Relaxed structures: amorphous SiO2/HfO2 with an oxide layer of 75% Ho and 25% W

Each slab has the added oxide between SiO2 below and HfO2 above. Learned potentials melted, quenched and relaxed it. DFT then relaxed only its middle, for up to 12 steps.

A slab (Hf24Ho6O111Si24W2), relaxed in r2SCAN:
167
Lattice="10.5 0 0 0 10.5 0 0 0 30" pbc="T T F"
O 0.493 5.216 5.317
O 2.573 7.153 5.505
O 10.473 7.84 5.76
O 10.097 2.412 5.921
Si 1.056 6.641 5.943
O 5.292 7.533 6.025
O 3.752 9.564 6.057
O 7.954 8.522 6.17
Si 0.107 3.94 6.309
O 7.368 5.939 6.385
Si 3.743 7.962 6.357
O 5.491 1.182 6.524
Si 6.806 7.455 6.641
O 10.063 10.273 6.647
Si 9.496 8.738 6.713
O 2.925 1.389 6.796
Si 4.159 0.345 6.949
Si 9.605 1.288 7.029
O 1.523 3.655 7.013
O 8.011 1.134 7.057
O 6.892 3.44 7.178
O 9.396 4.462 7.247
Si 7.82 4.749 7.41
Si 6.64 1.864 7.455
O 1.114 6.364 7.535
Si 2.595 2.684 7.687
O 3.295 7.754 7.922
O 3.906 3.559 8.006
O 6.683 7.696 8.252
O 9.544 8.254 8.274
O 10.08 1.79 8.523
O 5.128 5.672 8.474
O 4.412 10.347 8.486
Si 2.109 6.927 8.667
O 7.615 5.301 8.929
O 6.284 1.548 9.02
O 2.072 2.208 9.123
Si 4.027 4.717 9.127
Si 6.416 6.373 9.137
O 2.707 5.62 9.45
O 1.354 8.074 9.497
Si 10.25 7.932 9.717
Si 5.259 0.424 9.752
Si 0.575 1.989 9.78
O 10.167 6.363 10.269
O 4.642 4.04 10.448
O 0.654 0.552 10.534
O 6.261 6.922 10.634
O 5.815 9.626 10.556
O 10.251 3.059 10.652
O 4.485 1.375 10.822
O 9.713 8.914 10.886
O 8.485 0.772 10.953
Ho 8.191 2.781 11.155
O 3.883 7.908 11.155
Si 5.499 8.209 11.336
Si 9.84 10.486 11.313
Si 4.641 2.829 11.535
Si 0.364 5.949 11.702
O 1.376 7.174 12.017
O 1.287 4.647 12.071
O 6.05 2.913 12.332
Si 2.957 7.308 12.335
O 3.383 3.126 12.512
O 3.534 5.819 12.748
O 9.582 5.818 12.677
O 10.146 0.318 12.894
O 5.876 8.147 12.887
Si 2.618 4.474 12.997
O 8.553 2.581 13.284
O 2.98 8.303 13.589
Si 9.43 1.352 13.913
O 7.348 5.235 13.887
Si 8.803 5.885 14.064
O 8.191 0.382 14.514
Ho 6.596 3.296 14.459
O 2.336 4.404 14.595
O 8.436 7.401 14.597
Ho 6.175 7.224 14.74
O 10.33 1.932 15.085
O 4.544 3.172 15.223
O 9.741 5.404 15.342
O 0.942 7.896 15.363
O 3.261 10.056 15.375
O 3.946 6.918 15.546
W 2.706 8.334 15.473
Ho 0.707 3.686 15.913
O 6.397 9.201 15.963
O 5.957 5.298 16.059
O 6.574 1.611 16.179
Hf 3.957 4.802 16.215
W 7.661 10.406 16.182
Ho 4.022 1.338 16.291
Hf 9.616 7.386 16.311
O 9.113 9.331 16.466
O 2.211 2.315 16.995
O 2.128 5.2 17.03
O 2.564 8.501 17.293
O 8.068 6.801 17.491
O 8.058 0.599 17.897
O 7.667 3.699 18.023
O 4.858 3.851 18.033
O 5.044 0.714 18.119
Hf 6.635 5.544 18.062
O 10.484 3.755 18.209
O 0.088 7.304 18.166
O 5.161 6.878 18.25
Hf 6.691 2.034 18.412
O 0.503 0.254 18.583
Hf 1.365 2.163 18.849
Hf 1.219 5.546 18.78
Hf 1.365 8.886 18.879
O 2.265 4.044 19.561
O 2.331 6.959 19.569
O 3.004 1.713 19.841
Hf 9.05 3.819 19.833
O 7.772 5.431 19.846
O 3.03 9.346 19.772
O 8.079 9.258 19.806
Hf 9.255 0.234 19.899
O 8.065 1.984 19.946
Ho 8.916 7.328 19.879
Hf 4.26 7.399 19.909
Hf 4.409 0.231 19.967
Hf 4.132 3.666 19.969
O 5.496 2.107 20.317
O 0.042 2.152 20.416
O 10.394 5.441 20.35
O 4.987 5.473 20.424
O 0.086 8.981 20.449
O 5.41 9.002 20.457
O 4.114 0.275 22.077
O 9.364 0.272 22.073
O 4.114 3.779 22.079
O 9.365 3.773 22.069
O 4.113 7.275 22.08
O 9.363 7.272 22.07
O 1.394 0.271 22.276
O 6.643 0.271 22.263
O 1.395 3.77 22.273
O 6.644 3.771 22.264
O 1.394 7.273 22.275
O 6.641 7.269 22.271
Hf 0.281 2.021 22.558
Hf 5.529 2.021 22.554
Hf 0.281 5.521 22.555
Hf 5.527 5.519 22.562
Hf 0.28 9.02 22.558
Hf 5.529 9.021 22.557
Hf 2.868 0.271 23.665
Hf 8.115 0.269 23.655
Hf 2.866 3.771 23.666
Hf 8.117 3.769 23.654
Hf 2.866 7.271 23.666
Hf 8.118 7.268 23.656
O 4.164 2.025 24.031
O 9.412 2.024 24.029
O 4.163 5.522 24.041
O 9.413 5.519 24.026
O 4.165 9.024 24.035
O 9.413 9.018 24.029
O 1.721 2.022 24.09
O 6.97 2.019 24.078
O 1.721 5.522 24.085
O 6.971 5.517 24.084
O 1.722 9.022 24.089
O 6.972 9.022 24.079

A slab (Hf24Ho6O111Si24W2), relaxed in r2SCAN:
167
Lattice="10.5 0 0 0 10.5 0 0 0 30" pbc="T T F"
O 1.396 0.926 5.438
O 4.021 1.155 5.479
O 2.792 8.955 5.484
O 6.609 2.054 5.633
O 0.823 3.657 5.743
Si 2.76 0.124 5.898
O 9.337 1.757 5.885
O 4.261 6.503 5.935
O 4.731 3.863 6.008
Si 0.438 2.083 6.128
Si 5.057 2.26 6.166
O 1.676 6.366 6.332
Si 2.963 7.455 6.315
O 9.622 5.495 6.544
Si 7.914 2.068 6.638
Si 0.707 5.04 6.681
Si 5.08 5.308 6.733
O 6.716 5.609 6.745
O 8.079 3.522 7.342
Si 8.201 5.135 7.314
O 2.84 0.066 7.517
O 0.707 1.94 7.71
O 7.493 1.018 7.829
O 5.08 1.998 7.778
O 3.342 8.028 7.792
O 5.368 9.921 8.092
O 1.086 4.467 8.194
O 4.499 5.243 8.262
Si 3.788 9.513 8.285
Si 6.01 0.874 8.508
O 8.447 5.785 8.771
Si 0.792 3.009 8.913
O 9.925 3.44 9.653
Si 4.78 5.928 9.706
O 1.858 2.423 9.918
O 3.464 9.385 9.901
Si 8.977 4.759 10.039
O 5.99 7.013 10.033
O 5.698 1.108 10.069
O 3.424 6.68 10.195
O 7.706 3.811 10.523
O 5.144 4.635 10.588
Si 3.361 8.129 10.934
O 7.047 9.298 10.985
O 8.041 1.164 11.315
O 9.591 5.543 11.277
Si 6.269 7.953 11.364
Si 5.119 1.453 11.521
Si 2.176 2.256 11.476
O 3.797 2.373 11.495
Si 7.9 2.71 11.702
O 9.602 9.536 11.785
O 4.703 8.116 11.946
Si 8.139 10.126 11.945
O 2.2 8.135 12.027
O 6.122 2.739 12.105
Si 5.426 4.308 12.114
O 1.622 0.967 12.169
O 1.685 3.622 12.263
O 5.057 0.405 12.677
O 7.048 7.394 12.651
O 4.076 4.884 12.849
O 8.873 3.146 12.855
Ho 0.87 9.681 12.854
O 6.572 4.981 12.954
Ho 9.953 4.898 13.289
Si 2.621 4.362 13.363
O 7.681 10.174 13.489
O 1.831 5.709 13.745
Si 6.983 6.287 13.846
Ho 3.446 7.28 13.91
O 8.416 5.946 14.444
O 2.6 9.234 14.429
Ho 6.138 0.568 14.524
O 3.086 3.339 14.536
O 6.853 2.778 14.795
O 5.718 6.644 14.866
O 0.064 9.917 15.009
O 0.619 3.722 15.133
O 0.311 7.248 15.282
O 2.064 1.233 15.578
Si 1.917 2.845 15.578
Si 2.9 10.307 15.624
O 4.465 10.444 15.811
O 3.139 6.386 15.97
W 0.282 8.711 16.268
W 7.222 2.749 16.511
Ho 1.212 5.577 16.478
O 7.08 1 16.606
Ho 4.913 6.006 16.884
O 2.047 9.524 16.863
O 8.85 3.428 16.951
O 2.248 3.561 17.023
O 9.154 8.79 17.02
O 5.786 3.81 17.092
O 0.95 7.51 17.858
O 4.167 7.525 18.536
O 0.432 4.914 18.672
O 0.397 2.338 18.829
O 7.335 2.399 18.79
O 3.991 4.938 18.77
O 7.245 7.617 18.774
O 3.923 2.378 18.906
Hf 2.219 8.875 18.918
O 0.336 9.89 18.92
O 3.94 10.046 18.9
O 7.288 10.123 18.916
O 7.394 4.879 18.953
Hf 8.925 8.922 19.033
Hf 2.159 3.421 19.078
Hf 9.162 3.523 19.059
Hf 5.616 3.544 19.232
Hf 5.636 8.838 19.26
O 9.324 7.317 20.213
Hf 0.379 0.899 20.333
Hf 0.459 6.104 20.314
Hf 3.921 6.232 20.315
Hf 7.429 6.244 20.328
O 2.132 7.322 20.283
Hf 3.879 0.947 20.377
Hf 7.375 1.006 20.388
O 9.122 2.087 20.542
O 2.116 2.025 20.603
O 5.654 2.092 20.684
O 2.163 4.787 20.736
O 5.612 7.376 20.677
O 2.145 10.018 20.749
O 9.244 4.818 20.764
O 5.607 4.853 20.815
O 9.081 10.065 20.8
O 5.629 10.075 20.864
O 0.393 0.706 22.465
O 3.903 0.706 22.467
O 7.393 0.706 22.468
O 0.397 5.957 22.464
O 3.901 5.954 22.466
O 7.395 5.956 22.466
O 0.397 3.426 22.654
O 3.899 3.424 22.656
O 7.402 3.426 22.658
O 0.393 8.677 22.668
O 3.897 8.676 22.665
O 7.391 8.675 22.666
Hf 2.149 4.54 22.942
Hf 5.65 4.542 22.942
Hf 9.149 4.54 22.944
Hf 2.145 9.788 22.949
Hf 5.645 9.792 22.954
Hf 9.142 9.789 22.951
Hf 0.395 1.953 24.048
Hf 3.897 1.954 24.049
Hf 7.397 1.954 24.051
Hf 0.394 7.199 24.054
Hf 3.896 7.2 24.054
Hf 7.392 7.2 24.055
O 2.145 0.654 24.421
O 5.646 0.657 24.43
O 9.143 0.654 24.424
O 2.145 5.901 24.42
O 5.646 5.903 24.424
O 9.146 5.902 24.422
O 2.146 3.096 24.467
O 5.648 3.1 24.469
O 9.15 3.098 24.473
O 2.145 8.343 24.477
O 5.642 8.347 24.483
O 9.141 8.344 24.478

A slab (Hf24Ho6O111Si24W2), relaxed in r2SCAN:
167
Lattice="10.5 0 0 0 10.5 0 0 0 30" pbc="T T F"
O 1.267 0.123 5.46
O 2.345 2.781 5.632
O 0.49 7.967 5.565
O 6.557 0.323 5.655
O 9.202 10.196 5.701
O 3.813 0.568 5.772
O 9.549 5.747 5.953
Si 0.176 9.542 6.032
Si 2.338 1.19 6.09
O 1.743 5.409 6.117
O 5.148 8.707 6.061
O 7.135 4.186 6.278
O 4.388 4.452 6.345
Si 5.132 10.328 6.317
Si 0.481 6.482 6.35
O 7.004 6.656 6.374
Si 2.765 4.144 6.487
Si 7.849 10.387 6.585
Si 8.097 5.47 6.654
Si 6.256 7.944 6.992
Si 5.749 4.013 7.169
O 7.51 8.94 7.256
O 0.181 9.492 7.646
O 1.971 1.234 7.673
O 5.652 2.505 7.723
O 7.8 0.941 7.847
O 5.297 0.058 7.943
O 0.517 6.892 7.924
O 2.685 3.723 8.057
O 8.501 5.274 8.229
O 5.387 7.601 8.323
Si 6.307 1.23 8.494
O 5.978 4.854 8.559
Si 0.326 8.301 8.715
Si 2.272 2.344 8.803
Si 7.357 5.153 9.364
O 9.547 8.232 9.705
O 1.616 8.596 9.67
O 3.369 1.612 9.777
O 1.154 2.885 9.887
Si 5.672 7.378 9.894
O 6.404 1.433 10.058
O 7.065 6.557 10.085
O 7.75 4.072 10.476
O 4.447 6.546 10.548
O 5.947 8.778 10.629
O 2.438 4.963 11.034
Si 1.578 3.595 11.312
Si 9.499 7.855 11.277
Si 1.77 8.849 11.259
Si 3.257 1.21 11.357
O 9.91 6.321 11.481
Si 3.324 6.176 11.63
O 2.461 10.28 11.571
Si 6.307 1.244 11.663
O 4.721 1.091 12.01
O 2.568 7.608 11.951
O 0.267 8.749 11.966
O 2.471 2.449 12.074
Si 7.359 3.995 12.053
O 8.144 8.153 12.053
Si 6.694 8.934 12.094
O 7.137 10.481 12.159
O 0.371 4.013 12.271
O 5.984 4.784 12.341
O 7.052 2.459 12.4
Si 9.963 5.279 12.753
O 8.491 4.654 12.965
O 3.801 5.731 13.14
O 5.673 8.504 13.204
Si 5.134 4.865 13.73
O 10.48 6.117 14.005
O 9.149 9.703 14.303
O 4.921 3.443 14.429
Ho 0.27 8.173 14.451
Ho 4.283 7.726 14.591
O 5.706 5.987 14.735
O 1.309 1.863 14.986
O 8.896 2.634 15.084
O 2.18 7.584 15.151
Ho 3.275 2.69 15.731
O 7.209 0.451 15.832
O 7.35 8.15 15.763
W 8.388 9.628 15.906
W 10.39 2.357 15.953
O 0.364 4.16 16.213
Ho 6.712 2.556 16.263
O 4.614 1.308 16.441
O 9.871 8.349 16.417
O 9.759 0.637 16.529
O 3.512 4.647 16.531
O 7.441 4.613 16.498
Ho 1.768 5.916 16.458
Hf 6.628 6.402 16.562
O 4.832 7.708 16.568
O 0.19 2.452 17.928
O 8.102 2.454 18.133
Ho 9.347 4.532 18.131
O 0.269 6.323 18.061
O 8.076 6.555 18.136
O 8.237 9.671 18.117
O 2.941 2.657 18.175
O 5.529 2.925 18.157
O 5.522 6.048 18.236
O 2.905 6.333 18.336
O 3.032 9.724 18.259
O 5.534 9.732 18.28
Hf 4.349 0.913 18.437
Hf 4.317 8.075 18.518
O 0.259 9.717 18.478
Hf 4.195 4.462 18.552
Hf 9.65 8.004 18.56
Hf 9.567 0.865 18.66
O 0.514 4.396 19.727
Hf 1.636 2.705 19.763
Hf 6.868 2.782 19.786
Hf 1.556 6.183 19.838
Hf 6.885 6.184 19.849
Hf 1.73 9.72 19.836
Hf 6.9 9.713 19.779
O 5.79 1.046 19.925
O 5.781 7.928 19.969
O 0.518 1.064 20.09
O 5.703 4.477 20.117
O 8.255 4.507 20.099
O 0.524 7.892 20.087
O 3.064 0.972 20.209
O 3.013 4.441 20.218
O 8.327 8.027 20.233
O 8.287 0.888 20.255
O 3.058 8.019 20.261
O 1.916 2.723 21.908
O 7.162 2.728 21.913
O 1.907 6.226 21.912
O 7.159 6.222 21.898
O 1.909 9.717 21.913
O 7.162 9.718 21.906
O 4.44 2.721 22.107
O 9.688 2.725 22.101
O 4.433 6.222 22.1
O 9.686 6.225 22.11
O 4.437 9.72 22.101
O 9.688 9.726 22.114
Hf 3.324 0.971 22.392
Hf 8.575 0.975 22.397
Hf 3.323 4.471 22.391
Hf 8.572 4.475 22.392
Hf 3.319 7.972 22.395
Hf 8.574 7.974 22.392
Hf 0.659 2.724 23.49
Hf 5.908 2.722 23.496
Hf 0.657 6.223 23.499
Hf 5.91 6.221 23.483
Hf 0.66 9.723 23.5
Hf 5.908 9.719 23.489
O 1.953 0.974 23.863
O 4.762 0.97 23.92
O 7.201 0.971 23.864
O 10.013 0.98 23.925
O 1.952 4.475 23.863
O 4.761 4.473 23.917
O 7.202 4.479 23.864
O 10.01 4.472 23.92
O 1.951 7.974 23.873
O 4.761 7.972 23.916
O 7.201 7.968 23.859
O 10.01 7.975 23.925

A slab (Hf24Ho6O111Si24W2), relaxed in r2SCAN:
167
Lattice="10.5 0 0 0 10.5 0 0 0 30" pbc="T T F"
O 7.506 3.908 5.403
O 5.923 6.235 5.593
O 10.264 2.8 5.681
Si 8.931 3.667 6.189
O 4.933 3.802 6.236
Si 6.281 4.722 6.164
O 3.517 6.931 6.222
O 5.306 8.948 6.235
O 1.143 0.468 6.311
O 2.437 2.69 6.317
O 4.754 1.205 6.529
O 9.44 5.187 6.499
Si 5.055 7.336 6.458
Si 0.943 2.064 6.596
O 1.452 8.335 6.717
Si 3.985 2.627 6.865
O 1.377 5.684 7.042
Si 2.263 7.018 7.225
Si 4.836 10.209 7.193
Si 1.723 9.815 7.296
O 8.547 2.899 7.572
O 3.308 9.922 7.621
O 6.855 5.044 7.654
Si 10.419 5.594 7.72
O 5.298 7.05 8.046
O 0.447 2.175 8.166
O 3.798 2.827 8.47
O 10.167 6.987 8.497
O 5.816 10.239 8.499
Si 6.586 6.3 8.638
O 7.691 7.498 8.703
O 1.031 9.946 8.717
Si 9.658 3 8.751
O 2.628 7.058 8.805
O 10.247 4.505 8.903
Si 9.07 7.519 9.56
Si 4.386 2.303 9.879
Si 5.524 0.263 9.97
O 5.985 1.858 9.989
O 3.924 0.714 10.098
O 6.373 5.646 10.077
O 9.566 8.946 10.109
O 8.995 2.671 10.193
Si 0.596 9.528 10.194
Si 2.631 7.204 10.438
O 8.805 6.514 10.85
O 1.584 8.405 10.759
O 6.065 9.554 10.892
O 4.137 7.693 10.963
O 3.989 3.254 11.137
O 0.654 0.251 11.262
Si 7.351 5.888 11.343
O 2.102 5.963 11.278
Si 5.437 8.274 11.688
Si 8.78 3.178 11.765
O 7.633 4.428 11.961
O 6.54 7.132 12.102
O 10.118 3.831 12.304
Si 3.732 2.501 12.545
Si 1.546 0.491 12.587
O 4.757 1.244 12.643
O 8.208 1.86 12.568
O 2.194 1.994 12.598
Ho 0.58 5.653 12.739
O 2.837 9.988 12.666
O 5.156 9.079 13.127
Si 4.211 10.408 13.388
O 10.41 7.53 13.571
O 3.973 3.371 13.926
O 0.78 0.196 13.962
Si 8.141 1.091 14.012
O 8.569 9.984 14.084
O 1.977 5.108 14.418
O 6.665 1.022 14.694
O 7.82 7.084 14.735
Hf 10.351 9.037 14.708
Ho 6.474 8.806 14.944
O 4.117 0.222 14.96
O 9.121 1.94 14.993
O 9.789 5.103 15.159
W 2.765 3.774 15.3
O 1.552 2.54 15.478
O 5.065 7.44 15.488
O 1.708 8.714 15.507
W 8.802 6.277 15.947
Ho 2.227 0.172 16.176
Ho 3.183 7.334 16.229
Ho 5.663 1.244 16.564
O 9.799 7.675 16.64
O 10.478 10.422 16.619
O 3.791 2.606 16.746
O 3.154 4.997 16.69
Hf 9.39 1.638 16.861
O 6.897 9.795 16.866
O 7.686 5.476 17.127
O 3.75 9.358 17.133
O 7.563 2.505 17.324
O 0.018 2.875 17.875
Hf 3.713 3.911 18.407
O 2.398 7.466 18.411
O 5.298 5.25 18.544
Ho 10.448 9.073 18.466
O 8.837 0.28 18.599
Hf 7.116 4.04 18.572
O 5.444 2.824 18.673
O 1.876 10.365 18.69
O 5.335 0.223 18.752
Hf 7.057 9.438 18.775
O 1.663 4.578 18.887
O 9.196 4.663 19.018
Hf 3.661 9.098 19.051
Si 0.185 3.872 19.228
O 8.416 7.983 19.171
O 5.579 8.116 19.175
O 3.321 2.384 19.835
Hf 1.953 6.388 20.11
O 0.263 7.508 20.052
Hf 5.31 1.508 20.204
O 7.361 2.616 20.205
Hf 5.216 6.417 20.207
Hf 9.07 6.372 20.218
Hf 1.817 1.101 20.258
Hf 8.876 1.303 20.327
O 0.173 2.532 20.271
O 7.125 5.506 20.525
O 3.671 5.072 20.584
O 3.551 7.628 20.599
O 0.22 5.073 20.737
O 0.068 10.452 20.7
O 3.625 10.495 20.718
O 7.164 10.493 20.668
O 1.895 1.084 22.344
O 5.395 1.088 22.344
O 8.896 1.083 22.345
O 1.893 6.331 22.328
O 5.391 6.335 22.327
O 8.897 6.332 22.331
O 1.894 3.802 22.528
O 5.396 3.806 22.53
O 8.898 3.802 22.526
O 1.894 9.056 22.535
O 5.396 9.06 22.538
O 8.894 9.056 22.535
Hf 0.147 4.918 22.809
Hf 3.644 4.918 22.809
Hf 7.148 4.918 22.807
Hf 0.145 10.17 22.826
Hf 3.645 10.17 22.826
Hf 7.146 10.172 22.828
Hf 1.895 2.333 23.926
Hf 5.396 2.336 23.925
Hf 8.897 2.336 23.925
Hf 1.893 7.577 23.917
Hf 5.394 7.578 23.917
Hf 8.894 7.58 23.918
O 0.148 1.037 24.302
O 3.646 1.036 24.301
O 7.146 1.038 24.303
O 0.145 3.48 24.344
O 3.644 3.479 24.342
O 7.148 3.481 24.34
O 0.148 6.282 24.286
O 3.643 6.281 24.285
O 7.143 6.283 24.281
O 0.143 8.724 24.348
O 3.643 8.722 24.346
O 7.145 8.724 24.35

A slab (Hf24Ho6O111Si24W2), relaxed in r2SCAN:
167
Lattice="10.5 0 0 0 10.5 0 0 0 30" pbc="T T F"
O 0.204 5.249 5.415
O 2.096 7.242 5.548
O 9.776 2.42 5.67
O 7.091 1.838 5.816
O 10 7.893 5.771
O 7.37 8.236 5.753
O 4.869 7.239 5.884
O 8.949 10.359 5.879
Si 0.604 6.722 6.036
Si 8.625 1.405 6.302
Si 10.411 3.842 6.252
O 4.255 3.054 6.42
Si 3.409 7.758 6.393
Si 8.78 8.806 6.352
O 3.461 9.398 6.418
Si 6.324 7.329 6.606
Si 5.748 2.313 6.703
O 1.421 3.504 6.835
O 7.015 5.874 6.795
O 5.224 0.851 7.224
O 9.135 4.276 7.165
Si 2.862 2.906 7.342
Si 3.783 0.12 7.449
O 2.651 1.291 7.411
O 6.499 3.457 7.575
Si 7.624 4.631 7.619
O 0.657 6.54 7.653
O 8.755 1.414 7.945
O 3.221 7.095 7.871
O 8.639 8.682 8.001
O 6.136 8.044 8.07
Si 1.826 6.92 8.694
O 3.176 3.6 8.8
O 3.758 9.966 8.91
Si 7.291 8.768 8.96
O 7.843 4.937 9.183
O 7.026 10.352 9.207
Si 7.994 1.149 9.365
O 0.898 10.407 9.566
O 1.75 5.57 9.672
O 1.96 8.189 9.73
Si 2.401 9.779 9.817
O 7.287 2.475 9.997
Si 2.484 4.188 10.129
O 7.576 8.037 10.356
O 9.073 0.763 10.466
Si 7.54 4.023 10.481
O 1.753 2.857 10.781
Si 10.349 10.399 10.841
O 2.862 0.217 11.088
O 6.192 4.661 11.109
O 3.564 4.668 11.219
O 9.93 8.89 11.255
O 8.694 4.097 11.616
Si 1.98 1.485 11.684
Si 8.528 8.135 11.687
O 0.567 0.768 12.021
Si 4.919 4.801 12.052
O 8.772 6.632 12.215
O 7.85 9.014 12.829
Si 8.915 5.149 12.886
O 4.854 6.158 12.91
O 2.741 1.944 13.015
O 4.977 3.462 13.025
O 10.321 5.07 13.649
Si 3.659 2.887 13.897
O 7.707 4.768 13.941
Si 4.683 6.931 14.343
Ho 6.762 2.636 14.396
O 5.591 8.239 14.419
O 2.918 4.174 14.498
O 3.07 7.296 14.555
O 6.493 0.515 14.694
Hf 7.358 9.214 14.727
O 8.865 2.052 14.77
O 2.931 10.127 14.827
Ho 1.432 5.67 14.869
O 4.454 2.182 15.096
O 9.338 9.979 15.299
O 5.107 5.924 15.538
O 0.789 7.695 15.575
O 8.366 7.529 15.689
W 2.404 8.78 15.793
Ho 7.196 5.613 15.898
Ho 4.868 0.218 16.176
W 9.408 1.246 16.266
O 6.382 3.564 16.261
O 0.491 1.939 16.589
Ho 4.08 4.083 16.588
Hf 9.767 8.524 16.731
O 6.596 9.479 16.757
O 3.762 8.671 16.895
O 2.219 5.533 16.966
O 1.294 9.698 17.026
O 8.422 2.214 17.366
O 2.916 2.52 17.406
O 8.997 10.207 17.64
O 7.527 5.337 18.072
O 5.28 0.775 18.277
O 8.655 7.766 18.4
O 5.034 4.351 18.523
Hf 1.454 2.601 18.619
Ho 6.749 2.955 18.551
O 0.163 4.412 18.593
Hf 7.212 9.736 18.647
O 0.691 7.851 18.672
Hf 1.649 5.898 18.833
O 0.204 0.933 19.032
Si 7.569 6.636 18.985
O 6.31 7.699 19.023
Hf 1.627 9.906 19.133
O 7.402 1.014 19.488
O 2.624 1.168 19.669
O 2.436 4.126 19.677
O 3.342 6.49 19.741
O 3.445 9.309 19.702
Hf 4.539 0.768 20.129
O 8.271 3.116 20.178
Hf 4.296 4.544 20.289
Hf 4.717 7.842 20.327
Hf 9.814 7.942 20.292
O 8.651 9.575 20.312
Hf 9.212 1.153 20.351
Hf 9.674 4.433 20.357
O 8.399 6.276 20.351
O 5.276 2.658 20.611
O 0.489 6.151 20.743
O 5.743 9.66 20.74
O 0.272 2.733 20.802
O 0.692 9.433 20.81
O 5.618 6.047 20.862
O 4.496 0.889 22.432
O 9.747 0.891 22.431
O 4.496 4.39 22.433
O 9.747 4.389 22.428
O 4.496 7.889 22.43
O 9.745 7.895 22.43
O 1.775 0.894 22.625
O 7.025 0.887 22.63
O 1.775 4.393 22.627
O 7.023 4.386 22.627
O 1.774 7.895 22.622
O 7.024 7.891 22.628
Hf 0.661 2.643 22.913
Hf 5.909 2.637 22.917
Hf 0.66 6.144 22.91
Hf 5.91 6.138 22.915
Hf 0.657 9.644 22.911
Hf 5.91 9.639 22.916
Hf 3.244 0.891 24.017
Hf 8.497 0.888 24.018
Hf 3.246 4.391 24.018
Hf 8.497 4.388 24.014
Hf 3.244 7.892 24.014
Hf 8.496 7.891 24.016
O 2.099 2.643 24.442
O 4.541 2.639 24.39
O 7.35 2.64 24.444
O 9.792 2.642 24.387
O 2.1 6.144 24.437
O 4.543 6.143 24.39
O 7.352 6.138 24.439
O 9.793 6.143 24.384
O 2.093 9.643 24.441
O 4.535 9.639 24.384
O 7.345 9.64 24.449
O 9.788 9.644 24.386
